Relaxed structures from a DFT study of Sb on Ir's site at the 1/2⟨110⟩ 60° dislocation in Ir (Fm-3m)

They can include metastable forms and reference structures, such as a clean host or a free molecule. Learned potentials proposed many of the starting structures, and made any amorphous part.

The defect in the dipole's cell (Ir629Sb), relaxed in PBEsol with the first 429 atoms held:
630
Lattice="41.2196 0 -0.6772 1.2199 26.5685 0.7014 0 0 8.1259" pbc="T T T"
Ir 34.02 0.874 -0.262
Ir 29.19 1.041 -0.292
Ir 24.336 1.26 -0.314
Ir 38.848 0.854 -0.192
Ir 35.643 3.057 -0.193
Ir 30.854 3.17 -0.224
Ir 26.027 3.374 -0.24
Ir 32.51 5.323 -0.163
Ir 27.737 5.492 -0.171
Ir 22.82 5.698 -0.175
Ir 40.429 3.069 -0.131
Ir 37.247 5.254 -0.142
Ir 34.148 7.5 -0.118
Ir 38.822 7.468 -0.115
Ir 29.502 7.641 -0.119
Ir 24.94 7.872 -0.109
Ir 20.484 8.04 -0.073
Ir 35.735 9.694 -0.085
Ir 40.367 9.702 -0.11
Ir 31.114 9.81 -0.072
Ir 26.536 10.019 -0.053
Ir 37.292 11.902 -0.063
Ir 38.824 14.131 -0.053
Ir 40.341 16.377 -0.074
Ir 41.806 18.627 -0.056
Ir 16.011 7.983 0.024
Ir 32.693 11.983 -0.032
Ir 28.119 12.183 -0.007
Ir 34.266 14.157 0.003
Ir 29.71 14.351 0.036
Ir 35.823 16.353 0.028
Ir 31.289 16.51 0.081
Ir 37.31 18.581 0.092
Ir 32.864 18.65 0.14
Ir 28.342 18.902 0.157
Ir 35.217 20.875 0.216
Ir 30.177 21.048 0.21
Ir 11.497 7.925 0.259
Ir 40.238 20.882 0.269
Ir 36.831 23.016 0.337
Ir 31.897 23.159 0.285
Ir 27.056 23.379 0.269
Ir 28.732 25.497 0.338
Ir 8.376 9.992 0.387
Ir 5.27 12.09 0.448
Ir 6.76 14.384 0.36
Ir 3.665 16.476 0.445
Ir 38.463 25.213 0.425
Ir 33.594 25.281 0.363
Ir 2.274 7.549 0.544
Ir 6.922 7.704 0.468
Ir 3.773 9.811 0.503
Ir 2.172 14.21 0.516
Ir 41.779 23.073 0.463
Ir 2.463 0.949 0.604
Ir 3.997 3.19 0.607
Ir 0.762 5.301 0.563
Ir 5.506 5.436 0.586
Ir 0.671 11.952 0.553
Ir 7.292 1.122 0.678
Ir 8.803 3.365 0.669
Ir 10.305 5.602 0.677
Ir 13.699 3.519 0.879
Ir 21.9 1.357 1.022
Ir 18.641 3.585 1.041
Ir 36.431 0.846 1.119
Ir 31.609 0.943 1.074
Ir 26.766 1.15 1.052
Ir 33.252 3.097 1.143
Ir 28.447 3.265 1.122
Ir 23.597 3.489 1.104
Ir 15.245 5.711 1.092
Ir 38.034 3.048 1.187
Ir 34.88 5.274 1.2
Ir 39.614 5.263 1.228
Ir 30.131 5.398 1.186
Ir 25.317 5.599 1.183
Ir 20.22 5.746 1.175
Ir 36.484 7.469 1.239
Ir 41.159 7.496 1.235
Ir 31.819 7.558 1.235
Ir 27.206 7.746 1.238
Ir 18.258 8.008 1.315
Ir 22.705 7.995 1.259
Ir 33.421 9.737 1.276
Ir 38.051 9.682 1.26
Ir 28.818 9.905 1.289
Ir 24.265 10.141 1.319
Ir 34.992 11.925 1.309
Ir 39.591 11.913 1.266
Ir 30.401 12.073 1.334
Ir 36.546 14.123 1.334
Ir 41.104 14.159 1.255
Ir 38.084 16.353 1.338
Ir 3.972 20.985 1.343
Ir 2.131 25.277 1.271
Ir 25.842 12.299 1.363
Ir 31.987 14.239 1.375
Ir 27.432 14.466 1.405
Ir 33.558 16.403 1.414
Ir 39.549 18.618 1.397
Ir 5.482 23.209 1.39
Ir 6.988 25.452 1.382
Ir 13.752 7.978 1.495
Ir 29.015 16.632 1.451
Ir 35.088 18.574 1.476
Ir 30.62 18.785 1.506
Ir 32.638 20.94 1.566
Ir 37.769 20.859 1.583
Ir 27.77 21.151 1.564
Ir 29.471 23.274 1.63
Ir 9.222 7.81 1.74
Ir 10.664 10.097 1.656
Ir 7.565 12.187 1.735
Ir 5.95 16.577 1.71
Ir 39.316 23.04 1.737
Ir 34.341 23.053 1.656
Ir 36.027 25.218 1.743
Ir 31.159 25.386 1.703
Ir 26.309 25.604 1.682
Ir 6.079 9.893 1.807
Ir 4.466 14.286 1.794
Ir 40.907 25.24 1.843
Ir 0.049 0.886 1.904
Ir 1.602 3.119 1.934
Ir 3.131 5.362 1.928
Ir 4.603 7.618 1.871
Ir 1.461 9.747 1.895
Ir 2.972 12.011 1.86
Ir 1.386 16.41 1.887
Ir 2.84 18.652 1.851
Ir 4.875 1.031 1.997
Ir 6.399 3.274 1.99
Ir 7.892 5.521 1.958
Ir 11.224 3.461 2.081
Ir 16.165 3.555 2.34
Ir 12.782 5.647 2.277
Ir 34.02 0.874 2.447
Ir 29.19 1.041 2.416
Ir 24.336 1.26 2.395
Ir 21.138 3.581 2.435
Ir 1.477 20.935 2.418
Ir 38.848 0.854 2.517
Ir 35.643 3.057 2.515
Ir 30.854 3.17 2.485
Ir 26.027 3.374 2.469
Ir 32.51 5.323 2.546
Ir 27.737 5.492 2.538
Ir 17.706 5.741 2.507
Ir 22.82 5.698 2.534
Ir 40.429 3.069 2.577
Ir 37.247 5.254 2.567
Ir 34.148 7.5 2.59
Ir 38.822 7.468 2.594
Ir 29.502 7.641 2.589
Ir 24.94 7.872 2.6
Ir 20.484 8.04 2.636
Ir 35.735 9.694 2.624
Ir 40.367 9.702 2.598
Ir 31.114 9.81 2.636
Ir 37.292 11.902 2.645
Ir 40.341 16.377 2.635
Ir 16.011 7.983 2.732
Ir 26.536 10.019 2.656
Ir 32.693 11.983 2.677
Ir 28.119 12.183 2.702
Ir 38.824 14.131 2.655
Ir 34.266 14.157 2.712
Ir 29.71 14.351 2.745
Ir 35.823 16.353 2.737
Ir 41.806 18.627 2.653
Ir 3.046 23.114 2.665
Ir 4.559 25.355 2.693
Ir 31.289 16.51 2.79
Ir 37.31 18.581 2.8
Ir 32.864 18.65 2.849
Ir 28.342 18.902 2.866
Ir 35.217 20.875 2.925
Ir 30.177 21.048 2.919
Ir 11.497 7.925 2.968
Ir 40.238 20.882 2.977
Ir 36.831 23.016 3.045
Ir 31.897 23.159 2.993
Ir 27.056 23.379 2.977
Ir 28.732 25.497 3.046
Ir 8.376 9.992 3.096
Ir 6.76 14.384 3.069
Ir 5.106 18.754 3.079
Ir 38.463 25.213 3.134
Ir 33.594 25.281 3.072
Ir 6.922 7.704 3.177
Ir 3.773 9.811 3.212
Ir 5.27 12.09 3.156
Ir 2.172 14.21 3.225
Ir 3.665 16.476 3.154
Ir 41.779 23.073 3.171
Ir 2.463 0.949 3.312
Ir 3.997 3.19 3.316
Ir 0.762 5.301 3.272
Ir 5.506 5.436 3.295
Ir 2.274 7.549 3.253
Ir 0.671 11.952 3.262
Ir 7.292 1.122 3.386
Ir 8.803 3.365 3.377
Ir 10.305 5.602 3.386
Ir 13.699 3.519 3.587
Ir 21.9 1.357 3.731
Ir 18.641 3.585 3.749
Ir 36.431 0.846 3.828
Ir 31.609 0.943 3.783
Ir 26.766 1.15 3.761
Ir 28.447 3.265 3.831
Ir 23.597 3.489 3.813
Ir 15.245 5.711 3.801
Ir 38.034 3.048 3.895
Ir 33.252 3.097 3.852
Ir 34.88 5.274 3.908
Ir 39.614 5.263 3.937
Ir 30.131 5.398 3.894
Ir 25.317 5.599 3.892
Ir 20.22 5.746 3.883
Ir 36.484 7.469 3.947
Ir 41.159 7.496 3.944
Ir 31.819 7.558 3.943
Ir 27.206 7.746 3.947
Ir 18.258 8.008 4.023
Ir 22.705 7.995 3.968
Ir 33.421 9.737 3.985
Ir 38.051 9.682 3.968
Ir 28.818 9.905 3.998
Ir 24.265 10.141 4.028
Ir 34.992 11.925 4.018
Ir 39.591 11.913 3.974
Ir 30.401 12.073 4.043
Ir 36.546 14.123 4.043
Ir 41.104 14.159 3.963
Ir 38.084 16.353 4.047
Ir 2.131 25.277 3.98
Ir 25.842 12.299 4.071
Ir 31.987 14.239 4.084
Ir 27.432 14.466 4.114
Ir 33.558 16.403 4.122
Ir 39.549 18.618 4.106
Ir 3.972 20.985 4.051
Ir 5.482 23.209 4.098
Ir 6.988 25.452 4.091
Ir 13.752 7.978 4.203
Ir 29.015 16.632 4.16
Ir 35.088 18.574 4.184
Ir 30.62 18.785 4.215
Ir 32.638 20.94 4.275
Ir 37.769 20.859 4.292
Ir 27.77 21.151 4.273
Ir 29.471 23.274 4.339
Ir 9.222 7.81 4.449
Ir 10.664 10.097 4.365
Ir 7.565 12.187 4.444
Ir 5.95 16.577 4.419
Ir 39.316 23.04 4.446
Ir 34.341 23.053 4.365
Ir 31.159 25.386 4.411
Ir 26.309 25.604 4.39
Ir 6.079 9.893 4.516
Ir 4.466 14.286 4.503
Ir 36.027 25.218 4.452
Ir 0.049 0.886 4.613
Ir 1.602 3.119 4.642
Ir 3.131 5.362 4.637
Ir 4.603 7.618 4.579
Ir 1.461 9.747 4.604
Ir 2.972 12.011 4.569
Ir 1.386 16.41 4.595
Ir 2.84 18.652 4.56
Ir 40.907 25.24 4.552
Ir 4.875 1.031 4.705
Ir 6.399 3.274 4.699
Ir 7.892 5.521 4.667
Ir 11.224 3.461 4.79
Ir 16.165 3.555 5.048
Ir 12.782 5.647 4.985
Ir 29.19 1.041 5.125
Ir 24.336 1.26 5.103
Ir 21.138 3.581 5.144
Ir 1.477 20.935 5.127
Ir 34.02 0.874 5.156
Ir 38.848 0.854 5.226
Ir 35.643 3.057 5.224
Ir 30.854 3.17 5.194
Ir 26.027 3.374 5.178
Ir 27.737 5.492 5.246
Ir 17.706 5.741 5.216
Ir 22.82 5.698 5.243
Ir 40.429 3.069 5.286
Ir 32.51 5.323 5.254
Ir 37.247 5.254 5.275
Ir 34.148 7.5 5.299
Ir 38.822 7.468 5.302
Ir 29.502 7.641 5.298
Ir 24.94 7.872 5.308
Ir 20.484 8.04 5.344
Ir 35.735 9.694 5.333
Ir 40.367 9.702 5.307
Ir 31.114 9.81 5.345
Ir 40.341 16.377 5.343
Ir 16.011 7.983 5.441
Ir 26.536 10.019 5.365
Ir 37.292 11.902 5.354
Ir 32.693 11.983 5.385
Ir 28.119 12.183 5.411
Ir 38.824 14.131 5.364
Ir 34.266 14.157 5.42
Ir 35.823 16.353 5.446
Ir 41.806 18.627 5.361
Ir 3.046 23.114 5.374
Ir 4.559 25.355 5.402
Ir 29.71 14.351 5.454
Ir 31.289 16.51 5.499
Ir 37.31 18.581 5.509
Ir 32.864 18.65 5.557
Ir 28.342 18.902 5.574
Ir 35.217 20.875 5.634
Ir 30.177 21.048 5.628
Ir 11.497 7.925 5.676
Ir 40.238 20.882 5.686
Ir 31.897 23.159 5.702
Ir 27.056 23.379 5.686
Ir 8.376 9.992 5.804
Ir 6.76 14.384 5.778
Ir 5.106 18.754 5.788
Ir 36.831 23.016 5.754
Ir 38.463 25.213 5.842
Ir 33.594 25.281 5.78
Ir 28.732 25.497 5.755
Ir 6.922 7.704 5.885
Ir 3.773 9.811 5.921
Ir 5.27 12.09 5.865
Ir 2.172 14.21 5.933
Ir 3.665 16.476 5.862
Ir 41.779 23.073 5.88
Ir 2.463 0.949 6.021
Ir 3.997 3.19 6.024
Ir 0.762 5.301 5.981
Ir 5.506 5.436 6.003
Ir 2.274 7.549 5.961
Ir 0.671 11.952 5.971
Ir 7.292 1.122 6.095
Ir 8.803 3.365 6.086
Ir 10.305 5.602 6.094
Ir 13.699 3.519 6.296
Ir 21.9 1.357 6.439
Ir 36.431 0.846 6.537
Ir 31.609 0.943 6.492
Ir 26.766 1.15 6.47
Ir 28.447 3.265 6.539
Ir 23.597 3.489 6.521
Ir 18.641 3.585 6.458
Ir 15.245 5.711 6.509
Ir 38.034 3.048 6.604
Ir 33.252 3.097 6.561
Ir 34.88 5.274 6.617
Ir 39.614 5.263 6.645
Ir 30.131 5.398 6.603
Ir 25.317 5.599 6.6
Ir 20.22 5.746 6.592
Ir 36.484 7.469 6.656
Ir 41.159 7.496 6.652
Ir 31.819 7.558 6.652
Ir 27.206 7.746 6.655
Ir 18.258 8.008 6.732
Ir 22.705 7.995 6.677
Ir 33.421 9.737 6.694
Ir 38.051 9.682 6.677
Ir 28.818 9.905 6.707
Ir 24.265 10.141 6.737
Ir 34.992 11.925 6.726
Ir 39.591 11.913 6.683
Ir 41.104 14.159 6.672
Ir 2.131 25.277 6.689
Ir 30.401 12.073 6.752
Ir 25.842 12.299 6.78
Ir 36.546 14.123 6.752
Ir 31.987 14.239 6.792
Ir 27.432 14.466 6.823
Ir 33.558 16.403 6.831
Ir 38.084 16.353 6.755
Ir 39.549 18.618 6.814
Ir 3.972 20.985 6.76
Ir 5.482 23.209 6.807
Ir 6.988 25.452 6.799
Ir 13.752 7.978 6.912
Ir 29.015 16.632 6.869
Ir 35.088 18.574 6.893
Ir 30.62 18.785 6.923
Ir 32.638 20.94 6.983
Ir 37.769 20.859 7.001
Ir 27.77 21.151 6.981
Ir 29.471 23.274 7.048
Ir 10.664 10.097 7.074
Ir 5.95 16.577 7.128
Ir 34.341 23.053 7.074
Ir 31.159 25.386 7.12
Ir 26.309 25.604 7.099
Ir 9.222 7.81 7.158
Ir 6.079 9.893 7.224
Ir 7.565 12.187 7.153
Ir 4.466 14.286 7.211
Ir 39.316 23.04 7.155
Ir 36.027 25.218 7.16
Ir 0.049 0.886 7.322
Ir 3.131 5.362 7.346
Ir 4.603 7.618 7.288
Ir 1.461 9.747 7.313
Ir 2.972 12.011 7.277
Ir 1.386 16.41 7.304
Ir 2.84 18.652 7.269
Ir 40.907 25.24 7.261
Ir 4.875 1.031 7.414
Ir 1.602 3.119 7.351
Ir 6.399 3.274 7.407
Ir 7.892 5.521 7.376
Ir 11.224 3.461 7.498
Ir 12.782 5.647 7.694
Ir 16.165 3.555 7.757
Ir 1.477 20.935 7.836
Ir 21.138 3.581 7.852
Ir 17.706 5.741 7.925
Ir 3.046 23.114 8.083
Ir 4.559 25.355 8.11
Ir 5.106 18.754 8.497
Ir 21.998 10.228 -0.011
Ir 23.565 12.402 0.024
Ir 17.475 10.241 0.074
Ir 19.005 12.488 0.07
Ir 25.147 14.569 0.064
Ir 15.952 14.679 0.139
Ir 20.558 14.691 0.089
Ir 26.729 16.739 0.107
Ir 22.124 16.884 0.118
Ir 12.946 10.177 0.213
Ir 14.443 12.43 0.158
Ir 11.35 14.569 0.23
Ir 23.712 19.074 0.158
Ir 25.387 21.24 0.206
Ir 9.858 12.286 0.304
Ir 23.894 25.696 0.314
Ir 12.143 1.307 0.773
Ir 17.029 1.388 0.948
Ir 19.734 10.257 1.377
Ir 21.286 12.465 1.397
Ir 22.853 14.648 1.431
Ir 15.215 10.217 1.49
Ir 16.725 12.459 1.461
Ir 13.65 14.634 1.534
Ir 18.258 14.683 1.455
Ir 24.432 16.826 1.468
Ir 15.17 16.892 1.514
Ir 19.809 16.917 1.476
Ir 12.017 19.035 1.531
Ir 26.039 19 1.511
Ir 16.708 19.13 1.494
Ir 21.404 19.121 1.504
Ir 8.783 21.142 1.481
Ir 13.531 21.29 1.502
Ir 18.271 21.353 1.533
Ir 10.288 23.39 1.457
Ir 15.07 23.544 1.507
Ir 11.816 25.634 1.455
Ir 12.152 12.37 1.579
Ir 9.052 14.482 1.645
Ir 10.54 16.765 1.585
Ir 7.396 18.868 1.625
Ir 23.014 21.309 1.554
Ir 24.654 23.469 1.613
Ir 19.869 23.56 1.581
Ir 16.653 25.75 1.566
Ir 21.485 25.751 1.647
Ir 9.718 1.219 2.072
Ir 14.583 1.356 2.225
Ir 19.471 1.4 2.348
Ir 21.997 10.229 2.698
Ir 23.565 12.402 2.732
Ir 17.475 10.243 2.782
Ir 19.007 12.476 2.778
Ir 25.147 14.569 2.772
Ir 15.952 14.672 2.845
Ir 20.552 14.693 2.799
Ir 26.729 16.74 2.816
Ir 17.5 16.876 2.825
Ir 22.121 16.889 2.828
Ir 19.088 19.142 2.843
Ir 6.394 21.055 2.807
Ir 11.162 21.221 2.849
Ir 7.886 23.302 2.78
Ir 12.685 23.467 2.838
Ir 9.405 25.545 2.773
Ir 12.944 10.175 2.922
Ir 14.444 12.425 2.865
Ir 11.346 14.568 2.937
Ir 12.849 16.834 2.895
Ir 9.702 18.96 2.924
Ir 14.33 19.092 2.856
Ir 23.724 19.074 2.868
Ir 25.385 21.241 2.915
Ir 20.648 21.348 2.898
Ir 15.888 21.376 2.852
Ir 17.476 23.565 2.903
Ir 14.229 25.709 2.858
Ir 9.857 12.285 3.014
Ir 8.241 16.679 2.994
Ir 22.264 23.532 2.952
Ir 23.895 25.697 3.022
Ir 19.071 25.768 2.969
Ir 12.144 1.306 3.484
Ir 17.029 1.388 3.657
Ir 19.734 10.256 4.087
Ir 21.286 12.467 4.106
Ir 22.853 14.648 4.138
Ir 15.216 10.217 4.198
Ir 16.726 12.463 4.17
Ir 13.642 14.617 4.242
Ir 18.253 14.693 4.173
Ir 24.429 16.826 4.176
Ir 15.148 16.852 4.221
Ir 19.803 16.921 4.189
Ir 12.027 19.033 4.243
Ir 26.039 19 4.222
Sb 16.709 19.143 4.217
Ir 21.393 19.123 4.219
Ir 8.786 21.142 4.19
Ir 13.535 21.286 4.214
Ir 18.304 21.395 4.241
Ir 10.288 23.389 4.165
Ir 15.077 23.535 4.222
Ir 11.818 25.631 4.163
Ir 12.154 12.374 4.288
Ir 10.542 16.767 4.293
Ir 7.395 18.868 4.335
Ir 23.011 21.307 4.263
Ir 24.654 23.469 4.322
Ir 19.886 23.577 4.291
Ir 16.651 25.747 4.274
Ir 9.053 14.482 4.354
Ir 21.482 25.748 4.356
Ir 9.717 1.219 4.78
Ir 14.583 1.356 4.934
Ir 19.47 1.4 5.056
Ir 21.998 10.228 5.406
Ir 23.565 12.402 5.441
Ir 17.475 10.242 5.491
Ir 19.007 12.475 5.484
Ir 25.147 14.569 5.481
Ir 20.552 14.693 5.507
Ir 26.729 16.74 5.524
Ir 22.12 16.889 5.536
Ir 6.394 21.055 5.516
Ir 7.886 23.302 5.489
Ir 12.685 23.467 5.546
Ir 9.406 25.545 5.481
Ir 12.945 10.176 5.63
Ir 14.444 12.425 5.577
Ir 11.347 14.568 5.649
Ir 15.952 14.673 5.557
Ir 12.849 16.835 5.607
Ir 17.497 16.882 5.568
Ir 9.703 18.96 5.63
Ir 14.328 19.093 5.6
Ir 19.087 19.144 5.589
Ir 23.724 19.073 5.574
Ir 11.163 21.22 5.558
Ir 25.385 21.241 5.623
Ir 20.648 21.349 5.609
Ir 15.889 21.378 5.599
Ir 17.477 23.564 5.615
Ir 14.228 25.709 5.564
Ir 9.857 12.285 5.722
Ir 8.241 16.679 5.703
Ir 22.264 23.532 5.664
Ir 23.896 25.697 5.731
Ir 19.071 25.768 5.681
Ir 12.145 1.307 6.194
Ir 17.029 1.388 6.366
Ir 19.733 10.257 6.798
Ir 21.286 12.465 6.814
Ir 22.853 14.648 6.846
Ir 15.215 10.217 6.908
Ir 16.726 12.459 6.879
Ir 13.65 14.633 6.95
Ir 18.256 14.684 6.886
Ir 24.432 16.826 6.884
Ir 15.171 16.892 6.927
Ir 19.807 16.917 6.901
Ir 26.039 19 6.932
Ir 16.706 19.133 6.943
Ir 21.403 19.122 6.933
Ir 8.783 21.143 6.898
Ir 13.53 21.29 6.927
Ir 18.271 21.353 6.947
Ir 10.288 23.389 6.873
Ir 15.071 23.544 6.937
Ir 11.816 25.634 6.871
Ir 12.152 12.37 6.997
Ir 10.541 16.765 7.002
Ir 7.396 18.868 7.046
Ir 12.016 19.034 6.96
Ir 23.014 21.309 6.972
Ir 24.654 23.469 7.031
Ir 19.869 23.56 6.997
Ir 16.653 25.75 6.983
Ir 9.053 14.483 7.063
Ir 21.485 25.751 7.066
Ir 9.717 1.219 7.489
Ir 14.58 1.358 7.642
Ir 19.469 1.398 7.765
Ir 6.393 21.056 8.224
Ir 7.886 23.302 8.198
Ir 9.405 25.545 8.19
Ir 12.854 16.838 8.314
Ir 17.49 16.914 8.263
Ir 9.714 18.96 8.339
Ir 14.363 19.096 8.289
Ir 19.052 19.14 8.28
Ir 11.159 21.225 8.266
Ir 15.9 21.34 8.288
Ir 20.641 21.344 8.317
Ir 12.679 23.469 8.254
Ir 17.474 23.557 8.322
Ir 14.235 25.698 8.275
Ir 8.239 16.679 8.411
Ir 22.259 23.53 8.371
Ir 19.07 25.764 8.388

The defect in the perfect supercell (Ir242Sb), relaxed in PBEsol with the first 39 atoms held:
243
Lattice="21.1117 0 1.3543 11.7287 19.9043 1.3543 0 0 8.1259" pbc="T T T"
Ir 7.037 6.635 1.354
Ir 8.601 8.846 1.354
Ir 7.819 4.423 2.709
Ir 9.383 6.635 2.709
Ir 6.255 8.846 2.709
Ir 10.947 8.846 2.709
Ir 17.202 11.058 2.709
Ir 21.894 11.058 2.709
Ir 18.766 13.27 2.709
Ir 20.33 15.481 2.709
Ir 7.037 6.635 4.063
Ir 8.601 8.846 4.063
Ir 19.548 11.058 4.063
Ir 24.239 11.058 4.063
Ir 21.112 13.27 4.063
Ir 7.819 4.423 5.417
Ir 9.383 6.635 5.417
Ir 6.255 8.846 5.417
Ir 10.947 8.846 5.417
Ir 17.202 11.058 5.417
Ir 21.894 11.058 5.417
Ir 18.766 13.27 5.417
Ir 20.33 15.481 5.417
Ir 7.037 6.635 6.772
Ir 8.601 8.846 6.772
Ir 19.548 11.058 6.772
Ir 24.239 11.058 6.772
Ir 21.112 13.27 6.772
Ir 7.819 4.423 8.126
Ir 9.383 6.635 8.126
Ir 6.255 8.846 8.126
Ir 10.947 8.846 8.126
Ir 17.202 11.058 8.126
Ir 21.894 11.058 8.126
Ir 18.766 13.27 8.126
Ir 20.33 15.481 8.126
Ir 19.548 11.058 9.48
Ir 24.239 11.058 9.48
Ir 21.112 13.27 9.48
Ir 0.045 0 0.018
Ir 2.368 0 1.36
Ir 7.038 0 1.355
Ir 11.72 -0.001 1.353
Ir 16.373 0 1.372
Ir 3.916 2.215 1.354
Ir 8.601 2.211 1.353
Ir 13.289 2.212 1.354
Ir 17.967 2.252 1.374
Ir 5.475 4.425 1.354
Ir 10.164 4.424 1.354
Ir 14.854 4.426 1.354
Ir 11.728 6.635 1.355
Ir 16.417 6.643 1.353
Ir 13.293 8.845 1.353
Ir 10.165 11.055 1.354
Ir 14.856 11.059 1.353
Ir 11.732 13.261 1.353
Ir 13.295 15.478 1.354
Ir 0.006 -0.002 2.71
Ir 4.687 0 2.709
Ir 9.381 0 2.71
Ir 14.052 0 2.715
Ir 18.768 0.001 2.721
Ir 1.566 2.212 2.708
Ir 6.259 2.212 2.708
Ir 10.942 2.213 2.708
Ir 15.631 2.215 2.713
Ir 20.328 2.21 2.706
Ir 3.128 4.424 2.708
Ir 12.508 4.425 2.708
Ir 17.194 4.444 2.715
Ir 21.895 4.425 2.708
Ir 4.692 6.635 2.708
Ir 14.072 6.639 2.708
Ir 18.767 6.642 2.708
Ir 23.459 6.637 2.709
Ir 15.638 8.848 2.71
Ir 20.33 8.849 2.709
Ir 25.021 8.846 2.709
Ir 7.818 11.055 2.709
Ir 12.511 11.056 2.711
Ir 26.583 11.055 2.708
Ir 9.381 13.261 2.708
Ir 14.077 13.266 2.708
Ir 23.455 13.268 2.709
Ir 28.148 13.264 2.711
Ir 10.954 15.46 2.715
Ir 15.641 15.48 2.708
Ir 25.016 15.478 2.71
Ir 29.711 15.471 2.71
Ir 31.291 17.65 2.727
Ir 12.516 17.688 2.713
Ir 17.206 17.692 2.709
Ir 21.892 17.692 2.71
Ir 26.577 17.689 2.71
Ir 2.367 -0.001 4.057
Ir 7.039 0 4.061
Ir 11.732 0 4.062
Ir 16.413 0.002 4.061
Ir 3.916 2.215 4.062
Ir 8.6 2.213 4.063
Ir 13.285 2.218 4.062
Ir 17.979 2.217 4.063
Ir 5.475 4.424 4.063
Ir 10.164 4.424 4.063
Ir 14.847 4.428 4.063
Ir 19.547 4.426 4.062
Ir 11.727 6.636 4.063
Ir 16.421 6.632 4.063
Ir 21.112 6.636 4.062
Ir 13.291 8.848 4.063
Ir 22.676 8.848 4.063
Ir 17.983 8.851 4.063
Ir 10.166 11.053 4.063
Ir 14.858 11.057 4.063
Ir 11.727 13.273 4.063
Ir 16.422 13.268 4.063
Ir 25.802 13.267 4.064
Ir 13.301 15.476 4.063
Ir 17.985 15.48 4.063
Ir 22.674 15.48 4.063
Ir 27.365 15.478 4.062
Ir 14.863 17.686 4.064
Ir 19.548 17.691 4.063
Ir 24.233 17.689 4.064
Ir 28.931 17.694 4.062
Ir 0.047 0 5.399
Ir 4.7 0.001 5.418
Ir 9.382 0 5.416
Ir 14.052 0 5.411
Ir 18.763 -0.001 5.405
Ir 1.572 2.216 5.415
Ir 6.257 2.213 5.416
Ir 10.942 2.212 5.417
Ir 15.632 2.217 5.413
Ir 20.329 2.21 5.418
Ir 3.133 4.426 5.416
Ir 12.508 4.424 5.418
Ir 17.195 4.444 5.411
Ir 21.895 4.426 5.418
Ir 4.693 6.636 5.417
Ir 14.072 6.638 5.417
Ir 18.768 6.643 5.418
Ir 23.459 6.637 5.416
Ir 15.638 8.848 5.415
Ir 20.33 8.849 5.417
Ir 25.021 8.846 5.417
Ir 7.819 11.055 5.417
Ir 12.511 11.056 5.416
Ir 26.584 11.056 5.417
Ir 9.382 13.262 5.418
Ir 14.077 13.265 5.417
Ir 23.457 13.269 5.417
Ir 28.148 13.268 5.418
Ir 10.955 15.461 5.411
Ir 15.64 15.479 5.418
Ir 25.021 15.48 5.417
Ir 29.713 15.478 5.418
Ir 12.518 17.689 5.412
Ir 17.207 17.691 5.418
Ir 21.889 17.692 5.418
Ir 26.583 17.692 5.418
Ir 31.281 17.687 5.417
Ir 2.358 0.001 6.772
Ir 7.037 0 6.772
Ir 11.72 0 6.773
Ir 16.375 0 6.753
Ir 3.913 2.214 6.771
Ir 8.6 2.211 6.771
Ir 13.289 2.212 6.771
Ir 17.97 2.255 6.753
Ir 5.475 4.425 6.771
Ir 10.162 4.424 6.771
Ir 14.854 4.426 6.772
Ir 19.549 4.433 6.77
Ir 11.728 6.635 6.771
Ir 16.417 6.643 6.773
Ir 21.112 6.64 6.77
Ir 13.293 8.845 6.773
Ir 17.984 8.849 6.772
Ir 22.677 8.849 6.772
Ir 10.165 11.055 6.772
Ir 14.856 11.059 6.773
Ir 11.732 13.261 6.773
Ir 16.421 13.269 6.771
Ir 25.802 13.267 6.771
Ir 13.295 15.478 6.771
Ir 17.985 15.48 6.771
Ir 22.674 15.479 6.772
Ir 27.366 15.479 6.772
Ir 14.859 17.692 6.772
Ir 19.548 17.693 6.772
Ir 24.233 17.689 6.772
Ir 28.932 17.694 6.774
Ir 4.699 0 8.124
Ir 9.383 0 8.125
Ir 14.062 -0.001 8.126
Sb 18.765 0 8.126
Ir 1.572 2.216 8.126
Ir 6.258 2.213 8.125
Ir 10.945 2.213 8.126
Ir 15.636 2.214 8.125
Ir 20.354 2.247 8.124
Ir 3.132 4.426 8.128
Ir 12.508 4.425 8.125
Ir 17.199 4.434 8.126
Ir 21.906 4.441 8.126
Ir 4.693 6.637 8.126
Ir 14.073 6.636 8.126
Ir 18.766 6.64 8.126
Ir 23.457 6.633 8.125
Ir 15.638 8.848 8.126
Ir 20.331 8.849 8.126
Ir 25.02 8.845 8.126
Ir 7.818 11.056 8.126
Ir 12.511 11.056 8.126
Ir 26.585 11.057 8.126
Ir 9.383 13.265 8.126
Ir 14.076 13.269 8.126
Ir 23.456 13.267 8.126
Ir 28.149 13.264 8.124
Ir 10.949 15.47 8.126
Ir 15.641 15.48 8.126
Ir 25.016 15.478 8.124
Ir 29.711 15.471 8.125
Ir 12.512 17.691 8.126
Ir 17.203 17.691 8.126
Ir 21.891 17.692 8.127
Ir 26.577 17.688 8.125
Ir 31.293 17.652 8.107
Ir 19.549 4.433 9.481
Ir 21.111 6.64 9.482
Ir 17.984 8.849 9.48
Ir 22.675 8.847 9.48
Ir 16.421 13.269 9.481
Ir 25.804 13.271 9.481
Ir 17.986 15.481 9.48
Ir 22.674 15.479 9.48
Ir 27.354 15.463 9.48
Ir 14.859 17.692 9.481
Ir 19.548 17.693 9.481
Ir 24.236 17.69 9.48
Ir 28.906 17.658 9.482
